Relaxed structures: P-4m2 AlInAs2(112) [zincblende (110)] on Fdd2 Sr3P4(100)

2 cells of AlInAs2(112) on 2 of Sr3P4(100), with [1-10] along [001]; the film is strained by +4.4% and −0.3% in the plane and −0.9% along its normal. The learned potential PET-MAD placed the film on the substrate, for up to three pairs of terminations. DFT then relaxed up to 6 Å on each side of the interface, with the rest of the substrate held and the rest of the film rigid, and the same atoms of each slab alone.

The interface (22 Al, 44 As, 22 In, 56 P and 42 Sr atoms), relaxed in r2SCAN+rVV10:
186
Lattice="5.837 0 0 0 17.3558 0 0 0 61.44" pbc="T T F"
P 2.603 7.118 6.959
P 5.522 15.796 6.959
P 5.347 0.241 8.101
P 2.429 8.919 8.101
Sr 5.351 8.123 8.233
Sr 2.432 16.801 8.233
Sr 5.458 2.856 9.178
Sr 2.539 11.534 9.178
Sr 2.62 6.004 9.58
Sr 5.539 14.682 9.58
P 0.186 0.192 10.344
P 5.632 5.669 10.326
P 3.105 8.87 10.344
P 2.713 14.347 10.326
P 1.881 1.604 10.76
P 4.799 10.282 10.76
P 4.3 4.357 11.529
P 1.382 13.035 11.529
Sr 4.38 1.399 12.581
Sr 1.416 4.29 12.636
Sr 4.444 7.356 12.648
Sr 1.461 10.077 12.581
Sr 4.334 12.968 12.636
Sr 1.525 16.034 12.648
P 4.368 4.319 13.762
P 1.45 12.997 13.762
P 1.404 7.342 13.919
P 4.322 16.02 13.919
P 5.782 3.003 14.87
P 2.863 11.681 14.87
P 5.828 8.658 15.027
P 2.909 17.336 15.027
Sr 2.927 2.921 16.146
Sr 0.008 11.599 16.146
Sr 5.815 0 16.179
Sr 0.008 5.757 16.211
Sr 2.897 8.678 16.179
Sr 2.927 14.435 16.211
P 2.909 0.02 17.33
P 5.828 8.697 17.33
P 2.863 5.675 17.487
P 5.782 14.353 17.487
P 4.322 1.336 18.438
P 1.404 10.014 18.438
P 1.45 4.359 18.595
P 4.368 13.037 18.595
Sr 1.467 1.418 19.714
Sr 4.356 4.339 19.747
Sr 4.386 10.096 19.714
Sr 1.438 13.017 19.747
Sr 1.467 7.26 19.779
Sr 4.386 15.938 19.779
P 1.45 4.319 20.898
P 4.368 12.997 20.898
P 4.322 7.342 21.055
P 1.404 16.02 21.055
P 2.863 3.003 22.006
P 5.782 11.681 22.006
P 2.909 8.658 22.163
P 5.828 17.336 22.163
Sr 2.897 0 23.314
Sr 0.008 2.921 23.282
Sr 2.927 5.757 23.347
Sr 5.815 8.678 23.314
Sr 2.927 11.599 23.282
Sr 0.008 14.435 23.347
P 5.828 0.02 24.465
P 2.909 8.697 24.465
P 5.782 5.675 24.623
P 2.863 14.353 24.623
P 1.404 1.336 25.573
P 4.322 10.014 25.573
P 4.368 4.359 25.731
P 1.45 13.037 25.731
Sr 4.454 1.415 26.845
Sr 1.444 4.338 26.876
Sr 4.443 7.274 26.903
Sr 1.509 10.077 26.857
Sr 4.326 13.123 26.907
Sr 1.409 15.949 26.974
P 4.367 4.354 28.036
P 1.396 13 28.031
P 1.69 7.159 28.355
P 4.3 15.97 28.415
P 2.808 0.235 28.954
P 2.823 11.719 29.135
P 5.757 3.046 29.218
P 0.111 8.562 29.168
Sr 2.801 3.05 30.317
Sr 5.701 11.64 30.285
Sr 5.678 5.831 30.416
Sr 2.954 8.882 30.575
Sr 5.102 0.232 30.832
Sr 2.86 14.255 30.816
P 2.061 17.061 30.963
P 0.038 8.659 31.382
P 1.198 10.226 32.365
P 2.269 1.203 32.528
As 4.544 4.294 33.163
In 5.799 14.986 33.19
As 4.135 12.799 33.348
As 3.728 8.78 33.702
As 4.113 0.353 33.791
Al 0.04 2.185 33.845
Al 5.358 10.684 33.915
In 5.389 6.79 33.967
In 2.936 4.446 35.475
In 2.651 13.107 35.534
As 1.193 15.397 35.623
Al 2.714 0.045 35.817
As 1.468 2.225 35.789
As 1.367 6.622 35.819
Al 2.61 8.797 35.834
As 1.187 10.859 35.757
As 4.234 8.677 37.709
Al 5.672 15.247 37.722
As 4.275 17.352 37.716
In 5.603 2.318 37.799
As 4.207 4.556 37.802
Al 5.663 6.583 37.781
In 5.532 11.015 37.848
As 4.125 13.258 37.774
As 1.302 6.523 39.748
As 1.302 15.201 39.748
In 2.7 0.117 39.827
Al 2.735 4.455 39.829
In 2.7 8.795 39.827
Al 2.735 13.132 39.829
As 1.3 2.388 39.907
As 1.3 11.065 39.907
As 4.221 4.369 41.808
As 4.221 13.047 41.808
Al 5.654 2.301 41.889
In 5.618 6.642 41.886
Al 5.654 10.979 41.889
In 5.618 15.32 41.886
As 4.218 0.234 41.967
As 4.218 8.912 41.967
Al 2.735 0.148 43.948
As 1.302 2.216 43.867
In 2.7 4.488 43.946
Al 2.735 8.826 43.948
As 1.302 10.894 43.867
In 2.7 13.166 43.946
As 1.3 6.759 44.026
As 1.3 15.437 44.026
As 4.221 0.062 45.927
As 4.221 8.74 45.927
In 5.618 2.335 46.006
Al 5.654 6.672 46.008
In 5.618 11.013 46.006
Al 5.654 15.35 46.008
As 4.218 4.605 46.086
As 4.218 13.283 46.086
As 1.302 6.587 47.987
As 1.302 15.265 47.987
In 2.7 0.182 48.066
As 1.3 2.452 48.146
Al 2.735 4.519 48.068
In 2.7 8.86 48.066
As 1.3 11.13 48.146
Al 2.735 13.197 48.068
Al 5.646 2.369 50.106
As 4.19 4.431 50.062
In 5.594 6.7 50.098
Al 5.646 11.046 50.106
As 4.19 13.109 50.062
In 5.594 15.378 50.098
As 4.199 0.3 50.22
As 4.199 8.978 50.22
As 1.314 2.288 52.093
As 1.314 10.966 52.093
Al 2.729 0.205 52.243
Al 2.729 8.882 52.243
In 2.721 4.562 52.278
As 1.305 6.816 52.25
In 2.721 13.24 52.278
As 1.305 15.494 52.25
In 5.201 2.37 53.819
Al 5.229 6.755 53.753
In 5.201 11.047 53.819
Al 5.229 15.433 53.753
As 3.956 0.093 54.373
As 3.956 8.771 54.373
As 4.124 4.687 54.524
As 4.124 13.365 54.524

The strained slab of P-4m2 AlInAs2(112) [zincblende (110)] alone (22 Al, 44 As and 22 In atoms), relaxed in r2SCAN+rVV10:
88
Lattice="5.837 0 0 0 17.3558 0 0 0 34.56" pbc="T T F"
As 4.167 4.329 6.699
As 4.167 13.008 6.699
As 3.97 0.245 6.842
As 3.971 8.922 6.843
In 5.226 6.656 7.394
In 5.225 15.335 7.394
Al 5.243 2.256 7.497
Al 5.242 10.934 7.498
In 2.748 4.464 8.931
In 2.748 13.142 8.932
Al 2.763 0.123 8.987
As 1.339 2.196 8.974
Al 2.763 8.8 8.988
As 1.339 10.873 8.974
As 1.339 6.729 9.131
As 1.339 15.407 9.131
As 4.234 0.038 11.01
As 4.235 8.716 11.01
In 5.625 2.32 11.122
Al 5.672 6.638 11.118
In 5.626 10.998 11.122
Al 5.672 15.316 11.118
As 4.21 4.579 11.153
As 4.21 13.257 11.153
As 1.329 6.556 13.08
As 1.329 15.234 13.08
In 2.726 0.151 13.159
As 1.326 2.421 13.239
Al 2.762 4.488 13.161
In 2.726 8.829 13.159
As 1.326 11.099 13.239
Al 2.762 13.166 13.161
As 4.247 4.403 15.14
As 4.247 13.081 15.14
Al 5.68 2.335 15.221
In 5.644 6.676 15.219
Al 5.68 11.013 15.221
In 5.644 15.354 15.219
As 4.244 0.268 15.299
As 4.244 8.946 15.299
As 1.329 2.25 17.199
As 1.329 10.928 17.199
Al 2.762 0.182 17.28
In 2.726 4.522 17.278
Al 2.762 8.86 17.28
In 2.726 13.2 17.278
As 1.326 6.793 17.358
As 1.326 15.47 17.358
As 4.247 0.096 19.259
In 5.644 2.369 19.338
Al 5.68 6.706 19.34
As 4.247 8.774 19.259
In 5.644 11.047 19.338
Al 5.68 15.384 19.34
As 4.244 4.639 19.418
As 4.244 13.317 19.418
As 1.329 6.621 21.319
As 1.329 15.299 21.319
In 2.726 0.215 21.398
Al 2.762 4.553 21.4
In 2.726 8.893 21.398
Al 2.762 13.231 21.4
As 1.326 2.486 21.478
As 1.326 11.164 21.478
Al 5.672 2.402 23.438
As 4.217 4.465 23.394
In 5.62 6.734 23.43
Al 5.672 11.08 23.438
As 4.217 13.143 23.394
In 5.62 15.412 23.43
As 4.225 0.334 23.552
As 4.225 9.012 23.552
As 1.341 2.322 25.425
As 1.341 11 25.425
Al 2.756 0.238 25.575
In 2.747 4.596 25.61
As 1.332 6.85 25.582
Al 2.756 8.916 25.575
In 2.747 13.274 25.61
As 1.332 15.528 25.582
Al 5.255 6.789 27.085
Al 5.255 15.467 27.085
In 5.227 2.403 27.151
In 5.227 11.081 27.151
As 3.983 0.127 27.705
As 3.983 8.805 27.705
As 4.151 4.721 27.856
As 4.151 13.399 27.856
